Relaxed surfaces of CsCa3Nb8O16 (P2/c)

Miller indices refer to the conventional cell with roughly a = 25.4 Å, b = 5.9 Å, c = 5.1 Å, beta = 90.2°. A slab's termination, or an adsorbate's site, needn't be the most stable one. Unless it was free, the lattice is the bulk crystal's, which may come from another functional.

A (021) slab (30 Ca, 10 Cs, 80 Nb and 160 O atoms), relaxed in r2SCAN with the first 112 atoms held:
280
Lattice="11.7848 0 0 0.5547 25.1504 0 0 0 29.979" pbc="T T F"
Ca 11.767 19.213 12.664
Ca 11.77 25.13 12.743
Ca 11.213 5.898 12.814
Cs 11.666 12.551 13.045
O 1.342 15.043 13.139
O 4.281 15.043 13.127
O 7.234 15.058 13.15
O 10.164 15.058 13.121
O 10.155 17.608 13.128
O 9.61 1.592 13.239
O 1.341 17.531 13.177
O 4.275 17.532 13.156
O 7.252 17.607 13.204
O 6.706 1.591 13.313
O 0.79 1.658 13.294
O 3.722 1.658 13.271
O 0.788 4.192 13.325
O 3.723 4.192 13.305
O 6.707 4.255 13.346
O 9.611 4.256 13.273
Nb 1.235 22.17 13.287
Nb 4.177 22.17 13.281
Nb 7.099 22.171 13.283
Nb 10.059 22.171 13.307
Nb 0.688 8.829 13.436
Nb 3.627 8.829 13.424
Nb 6.548 8.828 13.428
Nb 9.51 8.828 13.456
Nb 2.792 16.257 13.998
Nb 5.755 16.258 13.978
Nb 8.717 16.258 14.006
Nb 11.638 16.256 14.01
Nb 2.245 2.916 14.147
Nb 5.206 2.915 14.127
O 8.558 20.831 14.088
O 2.693 20.894 14.109
O 11.542 20.893 14.128
O 2.691 23.428 14.139
O 8.559 23.495 14.121
Nb 8.166 2.915 14.151
Nb 11.088 2.916 14.153
O 8.013 7.479 14.23
O 5.654 20.83 14.161
O 11.543 23.428 14.163
O 5.655 23.494 14.194
O 5.11 7.478 14.306
O 2.139 7.554 14.256
O 10.99 7.554 14.278
O 2.139 10.043 14.294
O 5.101 10.028 14.312
O 8.031 10.028 14.284
O 10.984 10.043 14.307
Cs 3.599 12.534 14.388
Ca 4.052 19.188 14.619
Ca 4.05 25.106 14.691
Ca 3.498 5.873 14.769
Ca 7.338 19.181 15.21
Ca 7.34 25.098 15.288
Ca 6.783 5.865 15.36
Cs 7.236 12.519 15.591
O 2.805 15.026 15.695
O 5.735 15.026 15.667
O 8.697 15.01 15.684
O 11.636 15.01 15.672
O 8.696 17.499 15.723
O 11.63 17.499 15.701
O 2.822 17.575 15.749
O 5.725 17.576 15.673
O 5.18 1.56 15.785
O 8.145 1.626 15.84
O 11.077 1.626 15.816
O 5.181 4.224 15.818
Nb 2.669 22.139 15.828
Nb 8.59 22.138 15.832
Nb 11.532 22.138 15.826
O 2.276 1.559 15.858
O 2.277 4.223 15.891
O 8.143 4.16 15.87
O 11.078 4.16 15.851
Nb 5.629 22.138 15.852
Nb 2.119 8.796 15.973
Nb 5.081 8.796 16.001
Nb 8.043 8.797 15.981
Nb 10.983 8.797 15.969
Nb 1.325 16.226 16.523
Nb 10.147 16.224 16.543
Nb 4.287 16.225 16.551
Nb 7.208 16.224 16.555
O 4.129 20.798 16.633
Nb 0.776 2.883 16.672
Nb 3.736 2.883 16.696
Nb 6.658 2.884 16.698
Nb 9.6 2.884 16.692
O 1.224 20.797 16.706
O 7.113 20.861 16.674
O 10.048 20.861 16.654
O 7.113 23.395 16.708
O 10.046 23.396 16.685
O 1.225 23.462 16.74
O 4.129 23.463 16.666
O 3.583 7.446 16.775
O 6.561 7.522 16.823
O 9.494 7.522 16.802
O 3.601 9.996 16.829
O 9.494 10.011 16.84
O 0.681 7.445 16.851
O 0.671 9.995 16.858
O 6.555 10.011 16.852
Cs 10.954 12.502 16.934
Ca 11.407 19.156 17.165
Ca 11.405 25.073 17.236
Ca 10.853 5.841 17.315
Nb 1.298 22.236 8.309
Nb 4.173 22.229 8.323
Nb 7.141 22.223 8.338
Nb 10.089 22.231 8.33
Nb 0.717 8.794 8.414
Nb 3.615 8.804 8.428
Nb 6.591 8.794 8.449
Nb 9.536 8.778 8.444
O 2.745 20.821 9.049
O 5.638 20.926 9.04
O 11.604 20.929 8.998
O 8.622 20.979 9.01
O 8.617 23.459 9.038
O 11.602 23.529 9.029
O 5.08 7.536 9.143
O 11.049 7.497 9.111
O 8.053 7.574 9.124
O 11.014 10.045 9.069
O 2.157 10.079 9.1
O 5.104 10.057 9.058
O 8.07 10.052 9.059
Cs 0.298 12.841 9.117
O 5.644 23.511 9.065
O 2.75 23.639 9.08
O 2.193 7.439 9.154
Ca 0.637 0.094 9.827
Ca 1.194 19.174 9.755
Ca 0.654 5.816 9.919
Ca 3.978 0.045 10.232
Cs 4.237 12.646 10.209
Ca 4.543 19.193 10.199
Ca 3.985 5.872 10.338
O 2.796 15.143 10.632
O 2.807 17.697 10.63
O 2.264 1.601 10.718
O 8.735 15.065 10.735
O 11.68 15.158 10.672
O 5.75 17.504 10.742
O 8.697 17.488 10.733
Nb 8.615 22.198 10.739
Nb 11.529 22.205 10.748
O 2.27 4.288 10.751
O 5.75 15.026 10.756
O 11.722 17.693 10.804
Nb 2.714 22.205 10.766
Nb 5.677 22.198 10.769
O 11.176 1.6 10.894
O 5.201 1.693 10.88
O 8.158 1.725 10.864
O 5.202 4.198 10.908
O 8.157 4.188 10.905
O 11.177 4.284 10.921
Nb 2.159 8.848 10.907
Nb 8.057 8.838 10.887
Nb 10.981 8.822 10.891
Nb 5.113 8.872 10.899
Nb 4.283 16.249 11.429
Nb 7.21 16.222 11.399
Nb 1.376 16.293 11.424
Nb 10.161 16.259 11.383
O 1.214 20.875 11.535
Nb 0.819 2.939 11.615
Nb 3.746 2.939 11.606
Nb 6.684 2.946 11.582
Nb 9.614 2.947 11.565
O 4.185 20.937 11.581
O 7.123 20.929 11.574
O 10.098 20.877 11.618
O 7.119 23.449 11.6
O 1.215 23.525 11.569
O 4.188 23.452 11.611
O 0.675 7.485 11.675
O 3.639 7.588 11.716
O 6.552 7.584 11.701
O 0.674 10.044 11.701
O 9.537 10.045 11.728
O 3.624 10.084 11.723
O 6.573 10.066 11.718
Cs 7.958 12.572 11.667
O 10.099 23.515 11.651
O 9.544 7.5 11.759
Ca 8.484 19.181 12.049
Ca 8.477 25.148 12.126
Ca 7.92 5.895 12.224
Ca 2.915 19.159 17.755
Ca 2.351 5.872 17.93
Ca 2.913 25.056 17.853
O 1.291 17.554 18.22
O 0.736 1.539 18.328
Cs 2.877 12.482 18.312
O 1.298 15.008 18.251
O 4.263 14.987 18.261
O 7.212 14.969 18.256
O 10.162 15.01 18.278
O 4.284 17.469 18.278
O 7.196 17.465 18.263
O 10.161 17.569 18.304
O 9.62 1.528 18.41
O 3.716 1.604 18.379
O 6.647 1.601 18.368
O 3.712 4.125 18.405
O 6.65 4.116 18.398
O 0.737 4.177 18.361
O 9.621 4.178 18.444
Nb 1.221 22.106 18.414
Nb 4.151 22.107 18.397
Nb 7.089 22.114 18.373
Nb 10.016 22.115 18.364
Nb 6.552 8.805 18.55
Nb 0.674 8.794 18.596
Nb 3.625 8.832 18.58
Nb 9.459 8.761 18.555
Nb 2.778 16.216 19.092
Nb 5.722 16.181 19.08
Nb 8.676 16.205 19.072
Nb 11.639 16.231 19.088
O 11.443 20.769 19.058
O 2.678 20.865 19.074
O 5.633 20.855 19.071
O 2.677 23.328 19.115
O 5.634 23.361 19.099
O 11.444 23.453 19.085
Nb 8.121 2.849 19.213
Nb 11.091 2.848 19.231
Nb 2.22 2.855 19.24
Nb 5.158 2.855 19.21
O 10.898 7.36 19.175
O 5.085 7.55 19.237
O 2.138 7.565 19.246
O 2.101 9.988 19.243
O 5.086 10.027 19.223
O 8.565 20.766 19.228
O 8.028 7.356 19.349
O 8.039 9.911 19.347
O 10.94 9.895 19.307
O 8.571 23.452 19.261
Ca 6.85 19.181 19.641
Ca 6.857 25.008 19.747
Ca 6.292 5.86 19.78
Cs 6.598 12.408 19.77
Ca 10.181 19.238 20.06
Ca 9.642 5.88 20.224
Ca 10.198 24.959 20.152
O 5.755 17.518 20.836
O 8.642 17.615 20.825
O 8.085 1.415 20.899
O 5.191 1.543 20.914
O 11.018 1.525 20.95
O 2.218 1.594 20.941
O 5.197 4.128 20.939
O 8.091 4.233 20.93
Cs 10.538 12.212 20.862
O 2.766 15.002 20.92
O 5.731 14.996 20.921
O 8.678 14.975 20.879
O 11.606 15.009 20.91
O 2.782 17.479 20.855
O 11.571 17.556 20.868
O 2.213 4.074 20.969
O 11.016 4.124 20.981
Nb 1.299 16.275 21.535
Nb 4.244 16.259 21.53
Nb 0.747 2.822 21.649
Nb 3.694 2.83 21.641
Nb 7.221 16.249 21.551
Nb 10.118 16.26 21.565
Nb 6.663 2.825 21.656
Nb 9.538 2.817 21.67

A (021) slab (30 Ca, 10 Cs, 80 Nb and 160 O atoms), relaxed in r2SCAN with the first 112 atoms held:
280
Lattice="11.7848 0 0 0.5547 25.1504 0 0 0 28.6659" pbc="T T F"
Nb 2.829 16.322 12.049
Nb 5.791 16.322 12.077
Nb 8.712 16.321 12.081
Nb 11.651 16.321 12.069
Nb 2.281 2.98 12.198
Nb 5.24 2.979 12.221
Nb 8.162 2.98 12.224
Nb 11.105 2.98 12.218
O 2.728 20.894 12.232
O 5.633 20.895 12.159
O 8.617 20.958 12.199
O 11.552 20.958 12.18
O 8.617 23.492 12.234
O 11.55 23.492 12.21
O 5.634 23.559 12.192
O 5.088 7.543 12.301
O 8.065 7.619 12.349
O 10.999 7.619 12.327
O 2.73 23.558 12.265
O 2.185 7.542 12.377
O 2.175 10.092 12.383
O 5.105 10.092 12.355
O 8.059 10.108 12.378
O 10.998 10.108 12.365
Cs 0.674 12.599 12.459
Ca 1.127 19.253 12.69
Ca 0.57 0.02 12.761
Ca 0.572 5.937 12.84
Ca 4.412 19.245 13.281
Ca 3.86 0.012 13.359
Ca 3.858 5.93 13.43
Cs 4.311 12.584 13.661
O 2.809 15.09 13.738
O 8.71 15.075 13.743
O 2.8 17.641 13.744
O 5.771 15.075 13.755
O 11.664 15.09 13.766
O 5.771 17.564 13.793
O 8.704 17.564 13.772
O 11.682 17.64 13.82
O 2.255 1.624 13.855
O 11.136 1.623 13.929
O 5.219 1.69 13.91
O 8.152 1.691 13.887
O 5.217 4.225 13.941
O 8.152 4.225 13.921
O 2.256 4.288 13.889
Nb 2.704 22.203 13.923
Nb 5.665 22.202 13.903
Nb 8.607 22.202 13.897
Nb 11.529 22.203 13.899
O 11.136 4.288 13.962
Nb 8.057 8.862 14.04
Nb 10.978 8.86 14.044
Nb 2.155 8.86 14.072
Nb 5.118 8.861 14.052
Nb 1.362 16.29 14.622
Nb 4.282 16.289 14.626
Nb 7.222 16.289 14.614
Nb 10.184 16.29 14.594
Nb 9.636 2.947 14.743
O 1.203 20.863 14.704
O 4.187 20.926 14.744
O 7.122 20.926 14.725
O 1.204 23.527 14.737
Nb 0.811 2.947 14.767
Nb 3.733 2.948 14.769
Nb 6.675 2.948 14.763
O 0.658 7.511 14.846
O 10.084 20.862 14.777
O 4.188 23.46 14.779
O 7.12 23.46 14.755
O 10.085 23.526 14.811
O 9.54 7.51 14.922
O 3.635 7.586 14.894
O 6.569 7.587 14.873
O 0.675 10.06 14.9
O 3.629 10.075 14.923
O 6.568 10.076 14.911
O 9.53 10.06 14.928
Cs 8.029 12.567 15.004
Ca 8.482 19.22 15.236
Ca 8.48 25.138 15.307
Ca 7.927 5.905 15.385
Ca 11.767 19.213 15.826
Ca 11.77 25.13 15.905
Ca 11.213 5.898 15.976
Cs 11.666 12.551 16.207
O 1.342 15.043 16.301
O 4.281 15.043 16.288
O 7.234 15.058 16.311
O 10.164 15.058 16.283
O 1.341 17.531 16.339
O 4.275 17.532 16.317
O 10.155 17.608 16.289
O 9.61 1.592 16.401
O 3.722 1.658 16.432
O 9.611 4.256 16.434
O 7.252 17.607 16.365
Nb 1.235 22.17 16.448
Nb 4.177 22.17 16.442
Nb 7.099 22.171 16.444
O 6.706 1.591 16.474
O 0.79 1.658 16.456
O 0.788 4.192 16.486
O 3.723 4.192 16.467
O 6.707 4.255 16.507
Nb 10.059 22.171 16.468
Nb 0.688 8.829 16.597
Nb 3.627 8.829 16.585
Nb 6.548 8.828 16.589
Nb 9.51 8.828 16.617
Cs 1.203 12.733 7.7
Ca 0.806 0.236 8.391
Ca 0.807 5.813 8.476
O 5.777 15.083 8.74
O 11.716 17.35 8.729
O 2.858 14.874 8.847
O 11.655 14.879 8.819
O 8.711 15.054 8.839
O 2.779 17.365 8.751
O 5.736 17.525 8.788
O 2.247 1.749 8.93
O 5.195 1.785 8.931
O 11.167 1.756 8.918
O 11.169 4.282 8.95
O 8.755 17.512 8.902
Nb 2.785 22.319 8.899
Nb 5.699 22.259 8.92
Nb 8.606 22.265 8.928
Nb 11.507 22.327 8.91
O 8.195 1.753 9.016
O 2.246 4.287 8.961
O 5.192 4.261 8.967
Nb 2.219 8.918 9.049
Nb 5.134 8.902 9.035
Nb 8.054 8.894 9.043
Ca 1.345 18.928 9.031
O 8.198 4.29 9.051
Nb 10.975 8.912 9.053
Nb 4.281 16.222 9.448
Nb 7.215 16.244 9.402
Nb 10.234 16.181 9.435
Nb 1.362 16.034 9.488
Nb 3.738 3.013 9.629
Nb 6.704 3.017 9.615
Nb 9.662 3.013 9.639
O 4.194 20.961 9.59
O 10.101 20.977 9.61
O 1.253 21.058 9.561
O 4.207 23.56 9.631
Nb 0.805 3.008 9.703
O 3.633 7.606 9.693
O 9.555 7.618 9.723
O 3.647 10.147 9.746
O 6.602 10.144 9.749
O 9.535 10.138 9.731
O 0.707 10.16 9.664
O 7.17 20.879 9.661
O 1.26 23.582 9.707
O 7.169 23.615 9.704
O 10.084 23.555 9.664
O 6.617 7.545 9.764
O 0.7 7.638 9.767
Cs 4.977 12.687 9.856
Ca 5.593 19.185 10.167
Ca 5.034 0.111 10.278
Ca 5.026 5.909 10.357
Ca 8.9 19.177 10.446
Ca 8.349 0.117 10.592
Ca 8.364 5.901 10.669
Cs 8.732 12.699 10.67
O 1.339 17.594 11.115
O 4.324 15.123 11.223
O 7.248 15.144 11.164
O 10.17 15.101 11.221
O 10.201 17.535 11.186
O 7.239 17.629 11.156
O 6.685 1.682 11.319
O 1.356 15.073 11.271
O 4.309 17.649 11.255
Nb 1.252 22.254 11.349
O 0.799 1.732 11.37
O 3.772 1.674 11.393
O 9.652 1.745 11.365
O 0.8 4.247 11.4
O 9.652 4.235 11.396
O 3.771 4.299 11.424
O 6.686 4.299 11.352
Nb 4.171 22.231 11.379
Nb 7.144 22.228 11.386
Nb 10.093 22.23 11.399
Nb 0.697 8.899 11.502
Nb 3.624 8.888 11.532
Nb 6.592 8.889 11.533
Nb 9.539 8.906 11.537
Nb 2.8 16.245 17.129
Nb 5.748 16.262 17.133
Nb 8.715 16.262 17.134
Nb 11.642 16.251 17.163
O 8.568 20.851 17.242
Nb 2.247 2.92 17.267
Nb 5.195 2.922 17.28
Nb 8.169 2.919 17.287
Nb 11.088 2.897 17.317
O 2.687 20.916 17.27
O 5.653 20.852 17.313
O 11.54 20.903 17.266
O 2.688 23.405 17.301
O 11.54 23.418 17.296
O 5.655 23.468 17.347
O 8.567 23.476 17.273
O 8.031 7.501 17.411
O 2.169 10.05 17.445
O 8.015 10.027 17.443
O 10.983 10.077 17.395
O 5.1 7.521 17.51
O 2.139 7.616 17.48
O 5.091 10.006 17.502
O 11 7.556 17.551
Cs 3.607 12.451 17.996
Ca 3.975 19.25 17.997
Ca 3.991 25.034 18.074
Ca 3.439 5.974 18.22
Ca 7.314 19.241 18.309
Ca 7.306 25.04 18.388
Ca 6.746 5.966 18.499
Cs 7.363 12.463 18.809
O 2.805 15.012 18.935
O 5.738 15.007 18.917
O 8.693 15.003 18.92
O 2.784 17.532 18.943
O 11.639 17.512 18.899
O 5.723 17.605 18.902
O 5.17 1.535 18.962
O 2.256 1.596 19.001
O 8.132 1.59 19.035
O 11.08 1.569 18.959
O 5.169 4.272 19.005
O 11.633 14.99 19.002
O 8.707 17.544 18.973
Nb 2.678 22.137 19.027
Nb 8.602 22.138 19.037
Nb 11.534 22.143 18.963
O 11.086 4.092 19.105
O 2.239 4.173 19.056
O 8.146 4.189 19.076
Nb 5.635 22.133 19.051
Nb 8.058 8.928 19.218
Nb 2.105 8.969 19.231
Nb 10.978 9.117 19.177
Nb 5.125 8.906 19.263
Ca 10.994 6.222 19.635
Nb 1.364 16.238 19.613
Nb 7.206 16.249 19.631
Nb 10.121 16.233 19.617
Nb 4.285 16.256 19.623
O 4.142 20.86 19.615
O 4.144 23.397 19.65
Nb 3.734 2.885 19.738
Nb 6.64 2.891 19.746
O 1.17 20.868 19.716
O 7.147 20.889 19.699
O 10.094 20.863 19.705
O 1.172 23.395 19.748
O 7.145 23.365 19.735
O 10.093 23.402 19.736
Nb 0.832 2.823 19.755
Nb 9.554 2.832 19.767
O 3.585 7.639 19.764
O 3.629 10.096 19.827
O 0.684 10.271 19.846
O 9.482 10.276 19.818
O 6.603 7.626 19.878
O 0.624 7.801 19.937
O 9.56 7.786 19.915
O 6.563 10.067 19.926
Ca 11.532 19.338 20.19
Ca 11.534 24.915 20.275
Cs 11.136 12.417 20.965

A (10-1) slab (18 Ca, 6 Cs, 48 Nb and 96 O atoms), relaxed in r2SCAN with the first 98 atoms held:
168
Lattice="5.8716 0 0 0 25.5424 0 0 0 33.4988" pbc="T T F"
O 3.657 9.2 12.546
O 0.69 9.125 12.563
Nb 0.748 24.065 12.733
Nb 3.666 24.06 12.712
Nb 2.209 18.079 12.801
Nb 5.122 18.076 12.777
Ca 4.793 1.564 12.977
Cs 1.427 14.336 12.977
Nb 0.748 4.606 13.22
Nb 3.666 4.611 13.242
Nb 2.209 10.592 13.153
Nb 5.122 10.595 13.177
O 0.69 19.546 13.391
O 3.657 19.472 13.408
O 5.18 6.066 13.83
O 0.718 17.036 13.842
O 3.663 17.02 13.84
O 2.213 6.006 13.854
Ca 4.797 21.28 14.012
O 0.691 0.133 14.171
O 3.656 0.066 14.172
O 5.18 3.442 14.297
O 2.216 3.51 14.296
Ca 1.074 7.838 14.456
O 2.209 12.098 14.629
O 5.154 12.082 14.627
O 0.692 23.052 14.639
O 3.658 23.112 14.615
O 2.214 9.647 15.061
O 5.181 9.572 15.078
Nb 2.206 24.507 15.227
Nb 5.124 24.512 15.248
Nb 0.75 18.523 15.292
Nb 3.663 18.526 15.316
Ca 1.079 2.011 15.492
Cs 4.444 14.783 15.492
Nb 5.124 5.053 15.735
Nb 0.75 11.042 15.692
Nb 3.663 11.039 15.668
Nb 2.206 5.058 15.757
O 2.214 19.918 15.923
O 5.181 19.993 15.906
O 0.692 6.513 16.345
O 3.658 6.453 16.369
O 2.209 17.467 16.355
O 5.154 17.483 16.357
Ca 1.074 21.727 16.528
O 2.216 0.513 16.687
O 5.18 0.58 16.687
O 0.691 3.889 16.812
O 3.656 3.957 16.812
Ca 4.797 8.285 16.971
O 0.718 12.529 17.142
O 3.663 12.545 17.144
O 2.213 23.559 17.13
O 5.18 23.499 17.154
O 0.69 10.019 17.593
O 3.657 10.093 17.576
Nb 3.666 24.954 17.742
Nb 2.209 18.973 17.831
Nb 5.122 18.97 17.807
Nb 0.748 24.959 17.764
Ca 4.793 2.458 18.007
Cs 1.427 15.229 18.007
Nb 2.209 11.486 18.183
Nb 5.122 11.489 18.207
Nb 0.748 5.5 18.25
Nb 3.666 5.505 18.272
O 0.69 20.44 18.421
O 3.657 20.365 18.438
O 2.213 6.899 18.884
O 5.18 6.96 18.86
O 0.718 17.93 18.872
O 3.663 17.914 18.87
Ca 4.797 22.174 19.043
O 0.691 1.027 19.202
O 3.656 0.96 19.202
O 5.18 4.336 19.327
O 2.216 4.404 19.327
Ca 1.074 8.732 19.486
O 3.658 24.006 19.645
O 2.209 12.992 19.659
O 5.154 12.976 19.657
O 0.692 23.946 19.669
O 2.214 10.54 20.091
O 5.181 10.466 20.108
Nb 0.75 19.417 20.322
Nb 3.663 19.42 20.346
Nb 2.206 25.401 20.257
Nb 5.124 25.406 20.279
Ca 1.079 2.905 20.522
Cs 4.444 15.676 20.522
Nb 0.75 11.936 20.722
Nb 3.663 11.933 20.698
Nb 5.124 5.947 20.765
Nb 2.206 5.952 20.787
O 5.181 20.887 20.936
O 2.214 20.812 20.953
Nb 0.745 3.71 8.317
Nb 3.7 3.719 8.364
O 2.192 5.122 8.816
O 5.195 5.124 8.81
O 2.197 2.561 9.281
O 5.197 2.556 9.279
Ca 0.945 7.021 9.457
O 5.13 11.079 9.697
O 2.225 11.159 9.737
Cs 3.907 13.602 9.786
O 2.188 8.713 10.132
O 5.241 8.613 10.16
Nb 0.747 17.714 10.335
Nb 3.7 17.772 10.354
Ca 0.982 1.027 10.54
Nb 0.752 10.133 10.608
Nb 3.653 10.083 10.577
Nb 2.203 4.156 10.747
Nb 5.128 4.152 10.731
O 2.191 19.115 10.844
O 5.209 19.122 10.845
O 2.237 16.59 11.176
O 5.146 16.58 11.179
O 3.66 5.536 11.347
O 0.7 5.597 11.309
Ca 0.98 20.953 11.56
O 5.23 25.245 11.741
O 0.698 2.989 11.783
O 3.656 3.072 11.792
O 2.201 25.184 11.764
Ca 4.761 7.402 11.982
O 0.718 11.598 12.087
O 3.675 11.607 12.055
O 5.228 22.623 12.208
O 2.2 22.688 12.208
O 3.671 7.324 21.291
O 0.644 7.389 21.291
O 2.196 18.405 21.444
O 5.153 18.414 21.412
Ca 1.111 22.61 21.516
O 2.215 1.397 21.707
O 5.174 1.481 21.716
O 3.671 4.828 21.735
O 0.641 4.767 21.758
Ca 4.891 9.059 21.939
O 5.172 24.415 22.19
O 2.211 24.476 22.152
O 0.726 13.432 22.32
O 3.635 13.422 22.323
O 0.662 10.89 22.654
O 3.68 10.897 22.655
Nb 0.744 0.317 22.768
Nb 3.668 0.314 22.752
Nb 2.218 19.929 22.922
Nb 5.12 19.879 22.89
Ca 4.889 3.442 22.959
Nb 2.171 12.24 23.145
Nb 5.125 12.298 23.163
O 0.631 21.399 23.338
O 3.683 21.299 23.367
Cs 1.965 16.41 23.713
O 0.742 18.933 23.802
O 3.647 18.853 23.762
Ca 4.926 22.991 24.042
O 0.675 1.914 24.22
O 3.675 1.909 24.217
O 0.677 24.888 24.689
O 3.679 24.89 24.683
Nb 2.172 0.751 25.135
Nb 5.127 0.76 25.182

A (011) slab (18 Ca, 6 Cs, 48 Nb and 96 O atoms), relaxed in r2SCAN with the first 64 atoms held:
168
Lattice="7.7831 0 0 0.42 25.153 0 0 0 28.2726" pbc="T T F"
Nb 7.307 22.203 12.043
O 7.031 1.621 12.052
O 7.031 4.285 12.102
Nb 1.314 16.296 12.155
Nb 6.889 8.857 12.264
O 1.172 20.868 12.317
Nb 0.896 2.95 12.376
O 1.172 23.532 12.367
O 0.758 7.512 12.534
O 0.782 10.061 12.597
O 4.622 15.058 12.766
O 4.616 17.547 12.813
O 4.197 1.67 12.988
O 4.198 4.204 13.039
Nb 4.545 22.184 12.996
Nb 6.289 16.278 13.097
Nb 4.128 8.84 13.215
Nb 5.874 2.932 13.321
O 6.234 20.848 13.336
O 6.235 23.512 13.386
O 5.823 7.492 13.554
O 5.806 10.042 13.582
O 1.849 15.04 13.739
O 1.85 17.528 13.793
Ca 0.392 19.204 13.765
Ca 8.179 25.121 13.881
O 1.433 1.651 13.969
O 1.431 4.185 14.017
Ca 7.755 5.885 13.991
Nb 1.767 22.165 13.965
Cs 0.448 12.54 14.11
Nb 3.495 16.258 14.085
Nb 1.354 8.821 14.188
Cs 4.401 12.539 14.163
Nb 3.083 2.914 14.308
Ca 4.877 19.194 14.281
O 3.418 20.894 14.256
O 3.416 23.428 14.303
Ca 4.874 25.111 14.392
Ca 4.458 5.875 14.508
O 2.999 7.551 14.48
O 3.001 10.039 14.534
O 6.827 15.037 14.691
O 6.809 17.587 14.718
O 6.397 1.567 14.886
O 6.398 4.231 14.937
Nb 6.758 22.148 14.951
Nb 0.722 16.239 15.057
Nb 6.344 8.801 15.175
O 0.651 20.875 15.234
Nb 0.304 2.895 15.276
O 0.652 23.409 15.285
O 0.234 7.532 15.459
O 0.227 10.021 15.507
O 4.067 15.018 15.676
O 4.091 17.567 15.739
O 3.677 1.547 15.905
Nb 3.954 22.129 15.897
O 3.678 4.211 15.955
Nb 5.743 16.222 16.008
Nb 3.536 8.783 16.118
Nb 5.325 2.876 16.229
O 5.601 20.794 16.171
O 5.602 23.458 16.221
Nb 2.963 22.277 8.386
O 4.38 20.975 8.516
Nb 2.566 8.894 8.569
O 4.378 23.573 8.572
O 3.965 10.135 8.731
O 3.975 7.58 8.783
O 7.942 15.05 8.968
O 7.973 17.601 9.058
O 7.622 1.685 9.216
Nb 7.956 22.258 9.243
O 7.619 4.327 9.272
Nb 1.522 16.244 9.268
Nb 7.527 8.88 9.444
O 1.809 20.896 9.503
Nb 1.163 3.003 9.562
O 1.809 23.605 9.558
O 1.367 7.532 9.685
O 1.348 10.111 9.691
Ca 3.895 19.306 9.907
Ca 3.48 0.061 9.999
O 5.226 15.087 10.013
Ca 3.476 5.923 10.136
Cs 3.86 12.575 10.052
O 5.238 17.612 10.105
Nb 5.19 22.245 10.06
O 4.876 1.717 10.215
Nb 6.725 16.295 10.242
O 4.871 4.245 10.259
Nb 4.716 8.901 10.306
Cs 7.786 12.597 10.352
O 6.776 20.938 10.379
O 6.774 23.528 10.433
Nb 6.342 2.984 10.464
Ca 0.494 19.261 10.486
Ca 0.077 0.022 10.63
O 6.337 7.596 10.574
O 6.363 10.134 10.592
O 2.422 15.122 10.636
O 2.419 17.616 10.647
Ca 7.847 5.957 10.746
O 1.977 1.654 11.007
O 1.976 4.28 11.057
Nb 2.341 22.223 11.116
Nb 4.118 16.298 11.214
Nb 1.917 8.867 11.336
Nb 3.664 2.963 11.369
O 4.027 20.964 11.379
O 4.026 23.476 11.423
O 3.598 7.601 11.602
O 3.586 10.106 11.64
O 7.424 15.096 11.791
O 7.469 17.632 11.882
O 5.164 7.447 16.391
O 5.208 9.983 16.482
O 1.263 14.973 16.633
O 1.251 17.478 16.67
O 0.823 1.603 16.85
O 0.822 4.115 16.894
Nb 2.933 16.212 16.937
Nb 1.186 22.116 16.904
Nb 0.731 8.781 17.059
Nb 2.508 2.856 17.157
O 2.873 20.799 17.216
O 2.873 23.425 17.266
Ca 4.786 19.122 17.527
O 2.43 7.463 17.625
O 2.427 9.957 17.637
Ca 4.773 25.057 17.643
O 6.27 14.945 17.681
O 6.296 17.483 17.698
O 5.858 1.551 17.839
Ca 4.356 5.818 17.786
Nb 6.29 22.095 17.809
O 5.857 4.141 17.893
Cs 4.846 12.482 17.92
Nb 5.908 8.784 18.031
Nb 7.917 16.178 17.967
O 7.762 20.834 18.014
Ca 1.373 19.156 18.136
O 7.757 23.362 18.057
Nb 7.443 2.834 18.213
O 7.395 7.467 18.167
Cs 0.99 12.504 18.221
O 7.406 9.992 18.26
Ca 1.369 25.018 18.273
Ca 0.955 5.773 18.366
O 3.501 14.968 18.581
O 3.483 17.547 18.588
O 3.041 1.474 18.715
Nb 3.686 22.076 18.711
O 3.041 4.183 18.769
Nb 5.105 16.199 18.829
Nb 4.677 2.821 19.03
Nb 3.328 8.835 19.005
O 5.014 20.752 19
O 5.01 23.394 19.057
O 4.66 7.478 19.215
O 4.691 10.029 19.305
O 0.884 14.944 19.541
O 0.874 17.499 19.49
O 0.471 1.506 19.701
Nb 2.284 16.185 19.703
O 0.469 4.104 19.756
Nb 1.887 2.802 19.886
